Relaxed structures from a DFT study of interstitial H near the interface of amorphous Al2O3 on amorphous InGa3Zn2O8

They can include metastable forms and reference structures, such as a clean host or a free molecule. Learned potentials proposed many of the starting structures, and made any amorphous part.

A periodic cell (Al52Ga30HIn10O158Zn20, charge -1), relaxed in HSE06:
271
Lattice="11 0 0 0 11 0 0 0 25.3497" pbc="T T T"
Ga 8.383 3.934 0.227
O 7.872 9.352 0.226
O 0.285 9.894 0.272
In 2.535 3.888 0.402
Zn 7.538 0.3 0.697
Zn 3.599 0.676 0.673
O 5.628 7.178 0.728
Ga 9.588 9.072 0.93
Ga 5.544 5.227 0.961
Ga 3.432 7.322 0.996
O 3.687 5.457 1.118
O 5.782 3.173 1.203
O 8.949 5.49 1.152
In 10.979 6.18 1.242
O 1.509 7.708 1.179
O 8.993 2.857 1.602
O 0.339 0.986 1.732
O 2.976 2.3 1.674
Zn 10.94 2.877 1.661
O 3.283 10.114 1.741
Zn 1.438 9.691 1.889
O 8.982 10.531 2.139
O 6.283 0.345 2.185
O 0.748 4.482 2.348
O 9.879 7.787 2.333
Ga 6.037 2.086 2.625
O 5.98 5.5 2.797
Zn 8.306 6.392 2.792
O 3.924 7.809 2.756
Ga 10.284 0.38 3.134
O 7.251 7.987 3.107
Zn 8.693 3.634 3.305
Ga 5.61 7.283 3.314
Ga 2.828 2.024 3.461
Ga 3.844 9.871 3.458
In 7.289 9.998 3.467
O 0.371 9.833 3.588
O 7.28 2.414 3.941
O 4.654 2.525 3.879
Zn 4.786 4.567 3.947
O 0.966 6.734 3.898
Ga 10.716 8.072 3.969
O 2.858 0.356 4.124
Ga 1.278 4.821 4.087
O 9.983 1.832 4.273
O 8.677 5.212 4.324
Zn 2.818 7.14 4.342
O 5.423 9.749 4.369
O 1.76 2.961 4.571
O 3.108 5.208 4.694
O 2.971 8.933 5.024
O 8.619 10.659 4.952
O 5.122 7.213 5.137
Zn 1.599 10.341 5.117
Ga 8.279 1.492 5.233
Ga 5.451 2.427 5.606
O 5.896 4.232 5.641
O 10.006 7.994 5.631
Zn 10.689 2.895 5.845
O 0.52 4.689 5.82
Ga 4.651 8.863 5.971
O 6.631 1.147 6.163
In 7.792 4.963 6.24
Zn 4.797 5.872 6.43
O 8.744 2.826 6.508
In 2.405 3.87 6.571
Zn 10.736 6.315 6.607
In 9.082 9.536 6.706
O 0.539 10.292 6.67
O 4.015 2.463 6.774
O 4.561 10.463 6.974
O 7.056 9.13 7.174
O 0.906 2.43 7.403
O 1.341 7.072 7.418
O 9.209 5.644 7.495
Ga 6.328 10.799 7.478
O 6.31 6.007 7.642
Ga 0.848 8.75 7.742
Zn 1.48 0.578 7.772
O 3.624 5.108 7.768
O 4.236 8.058 7.762
O 8.71 0.191 8.113
Ga 4.412 1.952 8.494
In 7.982 2.229 8.484
O 10.123 8.834 8.477
Ga 3.871 9.796 8.63
O 6.091 1.208 8.737
Zn 2.869 6.745 8.716
In 6.224 7.812 8.782
O 2.04 9.541 8.844
O 3.139 0.732 8.887
Ga 5.391 4.859 8.979
O 7.055 4 9.08
Ga 0.261 2.701 9.165
Zn 8.713 5.183 9.298
O 9.557 3.182 9.543
O 5.541 9.743 9.533
O 0.184 0.823 9.624
O 4.414 3.32 9.718
O 1.517 3.888 9.718
Ga 9.535 10.899 9.798
O 4.883 6.399 9.947
O 7.898 7.201 9.871
Ga 9.614 7.851 9.946
Zn 1.861 10.983 10.339
O 10.123 6.185 10.481
O 1.999 6.99 10.537
Zn 6.274 0.244 10.601
O 8.185 0.969 10.604
Ga 2.917 3.248 10.797
O 9.823 9.447 11.01
In 0.887 5.343 11.24
O 2.993 9.774 11.303
O 2.319 1.626 11.466
In 9.084 2.577 11.691
Zn 8.027 6.41 11.843
Ga 4.883 6.573 11.806
Ga 2.277 8.223 11.874
O 10.94 3.467 12.008
O 5.285 1.004 12.094
O 2.84 4.465 12.113
O 6.369 7.56 12.131
O 8.157 4.482 12.192
H 5.331 5.143 12.253
Zn 3.615 0.159 12.498
Ga 1.032 1.556 12.83
O 10.261 1.035 12.855
O 3.637 7.457 12.919
Ga 10 9.149 12.887
O 0.742 8.332 13.037
O 8.705 7.845 13.136
O 0.454 5.657 13.32
O 1.954 0.078 13.532
Ga 6.167 1.794 13.465
Zn 4.183 4.381 13.463
O 8.011 2.106 13.628
Ga 6.947 8.425 13.621
Al 0.02 4.03 13.707
O 5.951 3.594 13.814
Al 7.793 4.05 13.869
O 6.731 10.198 13.865
O 1.221 2.819 14.116
Al 0.707 7.045 14.297
O 9.795 10.033 14.498
Ga 9.484 0.939 14.636
O 9.523 3.981 14.634
O 7.523 5.609 14.791
Al 3.803 7.5 14.764
O 4.275 5.711 14.984
O 5.846 7.643 15.043
O 3.417 9.298 15.069
O 5.533 1.355 15.19
O 2.159 6.762 15.187
Al 2.052 10.482 15.153
O 10.411 7.287 15.435
Al 6.545 10.909 15.427
O 3.282 3.446 15.527
Al 5.92 5.807 15.632
Al 8.819 6.506 15.722
Al 1.537 2.541 15.859
Al 2.62 5.119 15.853
O 8.146 0.398 15.986
O 10.567 1.892 15.967
Al 10.026 9 16
O 2.349 0.963 16.054
Al 4.817 2.764 16.132
O 8.317 8.231 16.084
O 0.763 9.652 16.068
O 0.879 4.292 16.153
Al 9.901 3.575 16.416
O 5.867 4.168 16.517
O 5.796 9.802 16.536
Al 6.651 8.221 16.741
Al 4.128 9.36 16.703
O 9.059 5.2 16.938
O 8.174 2.898 16.999
O 4.144 7.654 16.994
O 6.762 6.403 17.179
Al 7.396 4.444 17.373
Al 8.101 1.25 17.53
O 2.727 5.34 17.601
O 3.007 10.211 17.643
O 4.427 1.989 17.653
O 1.659 2.538 17.819
Al 1.262 9.639 17.785
Al 2.816 1.05 17.906
Al 2.987 6.995 18.145
O 10.291 9.126 18.101
O 10.414 3.479 18.239
Al 1.27 4.367 18.193
O 1.523 7.974 18.245
O 6.654 0.63 18.336
O 9.482 0.836 18.54
Al 0.054 1.817 18.547
O 6.958 8.555 18.469
O 1.008 0.202 18.608
O 0.226 5.758 18.578
Al 7.364 6.853 18.936
Al 10.867 7.451 18.948
Al 9.581 5.079 18.954
O 7.611 4.818 19.093
O 9.107 6.887 19.094
Al 5.256 1.581 19.195
Al 6.496 10.082 19.384
Al 9.577 10.252 19.354
O 3.537 0.948 19.655
O 4.851 9.371 19.675
O 3.583 6.825 19.779
O 1.971 4.273 20.024
O 6.078 2.937 20.128
O 6.079 6.468 20.106
O 8.077 10.075 20.233
O 0.586 1.891 20.271
Al 1.091 0.15 20.488
Al 6.255 4.725 20.522
O 5.844 0.491 20.625
O 2.226 9.756 20.602
O 9.883 4.722 20.682
O 0.301 7.511 20.671
Al 5.019 7.849 20.654
Al 3.898 10.496 20.671
Al 3.036 5.498 20.78
O 10.553 10.311 20.785
Al 1.417 3.068 21.207
O 4.465 4.612 21.379
Al 6.675 1.851 21.475
Al 0.153 5.839 21.519
Al 1.843 8.152 21.529
O 6.351 8.596 21.647
O 1.911 6.252 21.908
O 3.697 8.201 21.898
Al 7.715 9.576 21.896
O 8.351 2.353 21.985
O 7.286 4.887 22.039
Al 8.977 4.232 22.149
O 2.781 2.457 22.235
O 1.113 0.385 22.287
O 0.521 3.99 22.386
O 4.024 10.948 22.479
Al 4.227 3.397 22.647
Al 10.734 10.168 22.597
O 9.201 9.056 22.725
O 5.721 2.469 22.842
O 9.896 6.045 22.765
O 7.213 0.091 22.866
Al 2.582 0.835 23.035
O 0.917 8.815 23.04
Al 8.531 1.352 23.462
Al 6.664 5.765 23.453
O 5.098 6.396 23.451
Al 9.341 7.474 23.548
Al 4.304 7.913 23.494
Al 5.48 10.803 23.519
O 10.038 0.477 23.873
O 9.337 3.793 23.945
O 7.673 7.106 24.041
Al 0.104 3.973 24.057
O 5.464 9.148 24.163
O 4.112 3.48 24.409
O 2.971 8.018 24.646
O 2.165 0.567 24.691
Al 5.774 2.593 24.765
O 6.703 4.579 24.838
Al 1.136 8.385 24.782
O 5.183 0.864 24.896
O 7.595 1.908 24.866
O 0.98 5.15 25.014
O 10.349 7.702 24.993
O 0.569 2.598 25.066
Al 6.66 8.182 25.063
Al 0.451 0.753 25.215

A periodic cell (Al104Ga60HIn20O316Zn40, charge +1), relaxed in HSE06:
541
Lattice="11 11 0 -11 11 0 0 0 25.3497" pbc="T T T"
Ga -2.636 3.935 0.221
O -3.138 9.358 0.219
O 7.868 9.361 0.236
Ga -2.629 14.952 0.205
O 0.274 9.899 0.263
O 0.283 20.903 0.299
In 2.527 3.896 0.412
In 2.527 14.904 0.386
O -5.395 7.195 0.703
O 5.613 7.199 0.706
Zn -3.466 11.3 0.683
Zn 7.536 11.298 0.701
Zn -7.413 11.686 0.677
Zn 3.566 11.707 0.669
Ga -1.416 9.081 0.918
Ga -5.457 16.239 0.929
Ga 5.54 16.238 0.936
Ga -1.413 20.088 0.943
Ga 3.443 7.337 0.964
Ga 3.447 18.335 0.978
O -2.047 5.488 1.139
O 3.688 5.471 1.111
O -2.054 16.507 1.137
O 3.685 16.465 1.119
In -0.018 6.187 1.224
O 1.515 7.715 1.162
O -5.208 14.19 1.182
O 5.781 14.183 1.191
In -0.021 17.197 1.242
O 1.52 18.719 1.187
O -2.025 2.86 1.602
O -2.012 13.876 1.577
Zn -0.075 2.879 1.672
O 3.283 10.147 1.745
O 0.341 11.998 1.716
O -8.021 13.307 1.684
O 2.952 13.326 1.677
Zn -0.059 13.889 1.652
O 0.352 0.996 1.751
O -7.717 10.141 1.771
Zn -9.554 9.687 1.912
Zn 1.447 9.695 1.865
O -2.009 10.54 2.128
O 8.999 10.541 2.16
O -4.703 11.365 2.19
O 6.299 11.354 2.203
O 0.75 4.484 2.339
O -1.108 7.799 2.328
O 0.714 15.501 2.372
O -1.101 18.811 2.358
Ga -4.928 13.112 2.6
Ga 6.066 13.101 2.606
O -7.052 7.826 2.743
O 3.94 7.838 2.728
O -4.989 5.518 2.764
Zn -2.679 6.429 2.756
O -4.992 16.521 2.761
Zn -2.68 17.449 2.757
O -3.737 8.015 3.08
O 7.255 8.025 3.087
Ga -0.696 11.382 3.116
Ga 10.314 11.379 3.154
Zn -2.312 14.731 3.234
Zn -2.321 3.699 3.268
Ga -5.368 7.297 3.287
Ga 5.624 7.302 3.27
Ga 3.867 9.908 3.448
Ga -7.134 9.906 3.473
In -3.692 10.019 3.46
In 7.312 10.024 3.493
Ga -8.15 13.019 3.467
Ga 2.837 13.043 3.461
O 0.394 9.845 3.581
O 0.408 20.854 3.644
O 4.671 13.557 3.848
O 0.98 6.739 3.888
O 7.299 13.45 3.94
O -3.683 13.479 3.913
O -6.317 13.561 3.85
Zn -6.197 15.595 3.894
Zn 4.797 15.588 3.889
O 0.977 17.759 3.926
Ga -0.258 8.085 3.955
Ga -0.268 19.098 3.997
Ga 1.286 4.832 4.068
O 2.887 11.382 4.146
Ga 1.274 15.854 4.091
O -8.113 11.37 4.182
O -0.956 1.837 4.296
O -2.278 5.262 4.296
Zn 2.839 7.143 4.269
O -0.945 12.835 4.27
O -2.268 16.277 4.288
Zn 2.84 18.147 4.278
O -5.553 9.772 4.388
O 5.432 9.779 4.391
O 1.784 2.967 4.579
O 3.129 5.216 4.645
O 1.771 13.98 4.587
O 3.132 16.221 4.658
O -2.341 10.683 4.929
O -8.002 8.917 5.023
O 2.969 8.926 5.002
O 8.66 10.675 4.972
O -5.819 7.221 5.126
O 5.151 7.228 5.108
Zn 1.613 10.345 5.101
Zn -9.359 10.324 5.19
Ga -2.64 12.544 5.168
Ga 8.352 12.53 5.208
Ga -5.466 13.487 5.538
Ga 5.528 13.473 5.537
O -5.034 15.288 5.613
O 5.951 15.275 5.6
O -0.883 8.046 5.656
O -0.904 19.06 5.695
O 0.57 4.718 5.822
Zn -0.233 13.932 5.836
Zn -0.249 2.922 5.869
Ga -6.346 8.842 5.948
Ga 4.619 8.851 5.939
O 0.578 15.744 5.856
O -4.306 12.174 6.058
O 6.686 12.173 6.103
In -3.138 4.992 6.201
In -3.121 16.011 6.193
Zn 4.891 5.886 6.403
Zn 4.869 16.859 6.392
O -2.209 2.889 6.485
In 2.495 3.87 6.491
O -2.195 13.889 6.46
In 2.492 14.877 6.51
Zn -0.181 6.349 6.603
In -1.807 9.604 6.686
O 0.659 10.303 6.726
O -6.893 13.446 6.724
O 4.098 13.451 6.723
Zn -0.164 17.391 6.659
In 9.213 9.612 6.755
O -10.245 10.269 6.857
O -6.39 10.426 6.987
O 4.58 10.44 6.977
O -3.822 9.193 7.243
O 7.2 9.22 7.303
Ga -4.616 10.835 7.298
Ga 6.345 10.826 7.335
O 1.012 13.497 7.441
O 1.021 2.511 7.466
O -1.761 5.759 7.463
O -1.762 16.763 7.47
O -4.626 6.012 7.635
O 1.359 7.069 7.582
O 3.702 5.08 7.697
O 4.292 8.053 7.744
O 3.692 16.093 7.721
O -4.614 17.052 7.66
O 1.339 18.116 7.673
O -6.71 8.046 7.771
Ga 0.923 8.779 7.825
Zn 1.567 11.639 7.755
Zn -9.452 11.66 7.896
O -2.057 11.301 8.026
O 9.047 11.346 8.03
Ga 0.951 19.814 8.048
Ga -6.479 12.929 8.425
Ga 4.5 12.915 8.426
In -2.873 13.255 8.436
O -0.824 8.943 8.534
In 8.105 13.213 8.468
O -4.79 12.176 8.634
Zn 2.991 6.703 8.667
Ga -7.035 9.766 8.663
Ga 3.925 9.777 8.653
O 6.18 12.153 8.677
Zn 2.987 17.694 8.716
O -0.833 20.001 8.67
In -4.737 7.818 8.758
In 6.255 7.848 8.795
O -7.732 11.708 8.896
O 3.203 11.737 8.878
Ga -5.497 15.843 8.922
Ga 5.516 15.817 8.922
O 2.124 9.489 8.969
O -3.811 3.987 9.056
O -3.814 15.016 9.063
Ga 0.425 2.763 9.237
Zn -2.142 5.148 9.223
O -8.8 9.458 9.217
Ga 0.426 13.751 9.212
Zn -2.118 16.166 9.24
O -1.296 3.242 9.543
O -1.289 14.256 9.501
O -6.46 14.298 9.645
O 4.543 14.287 9.638
O 0.415 0.897 9.733
O -5.447 9.671 9.679
O 5.502 9.688 9.658
Ga -1.308 10.916 9.718
Ga 9.755 10.937 9.742
O 0.332 11.878 9.673
O 1.675 14.949 9.847
O 1.636 3.998 9.871
O -6.053 6.277 9.943
O 4.849 6.293 9.908
O -3.124 7.275 9.944
Ga -1.417 7.919 9.946
O -3.162 18.438 10.098
Ga -1.42 19.006 10.145
O -0.822 17.302 10.335
O -0.808 6.256 10.375
Zn 2.001 11.055 10.369
Zn -4.55 11.283 10.447
Zn 6.35 11.248 10.549
O -2.669 12.022 10.497
O 8.287 11.992 10.491
Zn -8.678 11.117 10.556
O 2.332 17.864 10.721
Ga 3.128 3.352 10.81
O 2.307 6.907 10.809
Ga 3.142 14.309 10.825
O -1.183 9.492 11.012
In 0.817 16.421 11.147
O -1.007 20.6 11.138
In 0.816 5.395 11.258
O 3.002 9.819 11.412
O -8.533 12.808 11.538
In -1.875 2.608 11.625
O 2.467 12.749 11.552
In -1.847 13.612 11.643
Zn -3.14 6.301 11.7
Ga 4.174 6.418 11.675
O -7.772 9.821 11.663
Zn -3.401 17.28 11.713
Ga 4.445 17.302 11.73
Ga 2.194 8.356 12.05
O -5.482 11.961 12
O 5.355 12.052 12.044
O -0.031 14.565 11.974
O 3.614 15.61 12.05
Ga 2.373 19.259 11.959
O -0.01 3.475 12.11
O -2.79 4.452 12.138
O 3.472 4.666 12.054
O -2.83 15.479 12.124
O 5.851 6.91 12.342
O -4.898 6.841 12.383
Zn 3.735 11.158 12.581
O -0.748 1.001 12.702
Ga 1.026 1.682 12.685
Zn -6.297 10.312 12.674
O -0.688 12.103 12.837
Ga 1.104 12.535 12.842
Ga -0.227 21.052 12.823
Ga -1.158 9.129 12.861
O -7.376 7.413 13.043
O -2.519 7.869 12.959
O 0.793 19.356 12.973
O 3.429 7.49 13.125
O 0.588 8.33 13.053
H -2.274 19.476 13.114
O 0.688 16.638 13.242
O -2.814 18.685 13.16
O 0.597 5.642 13.328
Ga -4.814 12.921 13.363
Ga 6.184 12.866 13.425
Ga 6.414 8.213 13.528
O -9.642 10.908 13.455
Ga -4.255 8.085 13.59
O 2.003 11.074 13.561
O -2.963 13.149 13.603
O 8.036 13.078 13.595
O -5.036 14.697 13.647
O 6.016 14.672 13.709
Al 0.074 15.069 13.69
Al -3.175 4.114 13.828
Zn 4.095 4.174 13.777
O -4.715 9.918 13.765
O 6.358 10.007 13.789
Al -3.186 15.102 13.819
Zn 4.126 15.137 13.808
Al 0.125 4.054 13.903
O 1.348 2.772 14.053
O 1.293 13.857 14.069
Al 0.723 18.061 14.208
Al 0.66 7.053 14.33
O 9.64 10.04 14.304
O -1.345 10.043 14.443
O -1.506 4.002 14.606
Ga -1.558 11.977 14.574
Ga 9.339 11.964 14.596
O -1.454 15.092 14.573
O -3.51 5.632 14.794
O -3.568 16.561 14.818
Al -7.264 7.463 14.882
Al 3.674 7.484 14.95
O -7.682 9.33 15.018
O 4.149 5.68 15.081
O -5.239 7.582 15.12
Al -9.111 10.445 15.078
O -5.515 12.362 15.052
O 5.482 12.361 15.119
O 4.204 16.677 15.079
O 5.709 7.578 15.156
O 3.362 9.302 15.171
Al 2.023 10.481 15.198
O -0.707 18.263 15.17
O 2.025 6.775 15.347
Al 6.388 10.813 15.327
Al -4.585 10.851 15.309
O 2.072 17.772 15.254
O -0.716 7.289 15.373
O 3.275 3.407 15.521
O 3.291 14.42 15.519
Al -5.12 5.756 15.661
Al -5.17 16.766 15.675
Al -2.24 17.466 15.655
Al -1.091 19.958 15.715
O -0.5 1.881 15.839
Al 1.48 2.478 15.809
Al -2.273 6.504 15.802
Al 1.448 13.521 15.85
O 0.787 4.263 15.854
Al 2.502 5.094 15.884
O 8.004 11.334 15.895
O -2.991 11.384 15.86
O -0.472 12.928 15.866
Al 2.53 16.117 15.892
Al -1.069 9.014 15.962
O 0.66 9.672 16.043
O -8.727 11.904 15.962
O 0.587 20.616 16.027
O -2.773 8.248 16.081
O 2.288 11.975 16.073
O 0.843 15.283 16.083
O -2.701 19.198 16.093
Al -6.218 13.682 16.161
Al 4.784 13.686 16.193
Al -1.173 3.542 16.387
Al -1.132 14.606 16.383
O -5.299 9.804 16.495
O -5.181 15.098 16.508
O 5.848 15.099 16.506
O 5.737 9.767 16.558
Al -6.979 9.393 16.679
Al -4.436 8.219 16.755
Al 6.636 8.2 16.759
Al 4.072 9.335 16.818
O -1.994 5.151 16.945
O -6.965 7.672 16.941
O -2.854 13.88 16.916
O -1.974 16.206 16.907
O 4.005 7.613 17.021
O 8.141 13.827 16.97
O -4.271 6.373 17.182
O -4.297 17.364 17.195
Al -3.629 15.423 17.349
Al -3.638 4.364 17.395
Al -2.983 12.221 17.446
Al 8.012 12.161 17.482
O 2.592 5.26 17.625
O -8.135 10.175 17.617
O -6.651 12.881 17.629
O 2.674 16.314 17.626
O 1.595 2.536 17.736
O 2.894 10.204 17.663
O 4.365 12.932 17.684
Al 1.148 9.627 17.781
O 1.593 13.548 17.814
Al 1.097 20.594 17.783
Al -8.286 11.986 17.906
Al 2.725 12.032 17.941
O -0.779 9.124 18.093
Al 2.921 17.989 18.144
O -0.605 3.457 18.197
Al 2.852 6.939 18.158
O 1.421 7.957 18.238
O -0.643 14.477 18.215
O 1.46 18.939 18.226
O -4.401 11.612 18.309
O 6.591 11.589 18.347
Al 1.238 15.355 18.275
O -0.698 20.109 18.277
Al 1.231 4.305 18.371
Al -0.018 1.787 18.544
O -4.122 8.532 18.469
O 6.92 8.521 18.485
O -1.582 11.831 18.454
O 9.427 11.8 18.477
O 0.177 5.719 18.603
O -10.043 11.216 18.582
O 0.927 11.209 18.603
Al -0.021 12.825 18.566
O 0.181 16.739 18.606
Al -3.696 6.832 18.938
Al -3.68 17.816 18.948
Al -1.479 5.055 18.964
Al -0.202 7.431 18.962
Al -1.463 16.06 18.982
Al -0.188 18.442 18.998
O -3.423 4.762 19.098
O -1.951 6.861 19.063
O -3.419 15.766 19.078
O -1.944 17.848 19.125
Al -5.809 12.537 19.195
Al 5.199 12.531 19.23
Al -1.469 10.276 19.333
Al 6.444 10.034 19.427
Al -4.564 10.063 19.4
Al 9.536 10.259 19.396
O 4.765 9.345 19.61
O -6.227 9.358 19.631
O -7.545 11.917 19.656
O 3.454 11.923 19.683
O 3.506 6.782 19.767
O 3.555 17.807 19.761
O 1.953 15.257 20.041
O 1.951 4.229 20.077
O -4.965 6.428 20.101
O 6.014 6.424 20.086
O -4.987 13.902 20.117
O 6.04 13.887 20.14
O 0.553 1.906 20.244
O -2.962 10.088 20.204
O 8.035 10.102 20.245
O 0.535 12.901 20.274
Al -9.942 11.159 20.489
Al 1.052 11.152 20.484
Al -4.795 15.687 20.518
Al 6.211 15.683 20.538
Al -6.023 7.836 20.62
Al 4.964 7.823 20.605
O -8.847 9.739 20.599
O 2.158 9.731 20.589
O 5.771 11.441 20.636
O -5.213 11.46 20.606
O -1.153 4.699 20.682
O 0.239 7.489 20.678
Al 3.838 10.448 20.677
Al -7.169 10.453 20.674
O -1.141 15.693 20.703
O 0.258 18.489 20.712
Al 3.005 5.483 20.824
O -0.499 10.333 20.772
Al 3.018 16.494 20.792
O -0.5 21.382 20.825
Al 1.395 14.051 21.225
Al 1.381 3.02 21.262
O 4.434 4.596 21.392
O 4.44 15.589 21.377
Al 0.108 5.821 21.538
Al 1.788 8.142 21.525
O 6.317 8.617 21.539
Al -4.362 12.81 21.466
Al 6.652 12.79 21.488
Al 1.796 19.148 21.545
O -4.672 8.61 21.559
Al 0.136 16.815 21.555
O 1.863 6.247 21.919
O -7.331 8.221 21.873
O 3.663 8.198 21.862
Al -3.309 9.577 21.87
Al 7.684 9.572 21.898
O 1.902 17.257 21.918
O -3.745 4.868 22.037
O -2.687 13.346 21.959
O 8.326 13.342 21.978
O -3.75 15.878 22.022
Al -2.077 15.196 22.139
Al -2.061 4.203 22.152
O 2.762 13.439 22.238
O -9.905 11.426 22.283
O 1.08 11.386 22.277
O -8.237 13.452 22.264
O 0.481 3.978 22.395
O 0.536 15.009 22.394
O -7.008 10.935 22.473
O 3.979 10.918 22.484
Al -0.305 10.173 22.587
Al 4.207 14.375 22.646
Al -0.294 21.197 22.616
O -1.831 9.054 22.709
Al -6.789 14.386 22.662
O -1.828 20.065 22.73
O -1.148 6.026 22.776
O -3.818 11.102 22.826
O 7.18 11.109 22.842
O -5.305 13.444 22.836
O 5.693 13.435 22.843
O -1.115 17.034 22.801
O 0.881 8.817 23.027
Al 2.551 11.821 23.032
Al -8.432 11.826 23.05
O 0.894 19.843 23.053
Al -4.359 5.774 23.437
O -5.925 6.405 23.415
O 5.079 6.414 23.418
Al -2.488 12.363 23.448
Al -4.353 16.784 23.428
Al -1.681 7.475 23.543
Al -6.717 7.923 23.47
Al 4.29 7.933 23.461
Al -5.544 10.812 23.504
Al 5.447 10.824 23.513
Al 8.523 12.368 23.47
Al -1.665 18.482 23.554
O -1.684 3.755 23.944
O -0.989 11.477 23.863
O 10.023 11.482 23.892
O -1.684 14.759 23.921
O -3.353 7.117 24.023
O -3.347 18.128 24.015
Al 0.081 3.963 24.071
O -5.537 9.15 24.119
O 5.475 9.155 24.113
Al 0.081 14.988 24.055
O -6.89 14.483 24.42
O 4.104 14.484 24.406
O -8.038 8.036 24.636
O 2.965 8.046 24.621
O -8.848 11.555 24.702
O 2.141 11.568 24.688
O -4.307 4.595 24.827
Al 1.124 8.396 24.768
Al -5.238 13.581 24.76
Al 5.757 13.585 24.764
O -4.299 15.604 24.816
Al 1.13 19.406 24.792
O -5.835 11.856 24.895
O 5.159 11.861 24.906
O -3.428 12.902 24.853
O 7.572 12.904 24.87
O 0.971 5.148 25.005
O -0.666 7.707 24.984
Al -4.354 8.198 25.045
Al 6.654 8.203 25.049
O 0.962 16.157 25.021
O -0.661 18.72 25.005
O 0.563 2.597 25.08
O 0.553 13.608 25.055
Al 0.446 0.756 25.239
Al 0.429 11.763 25.205
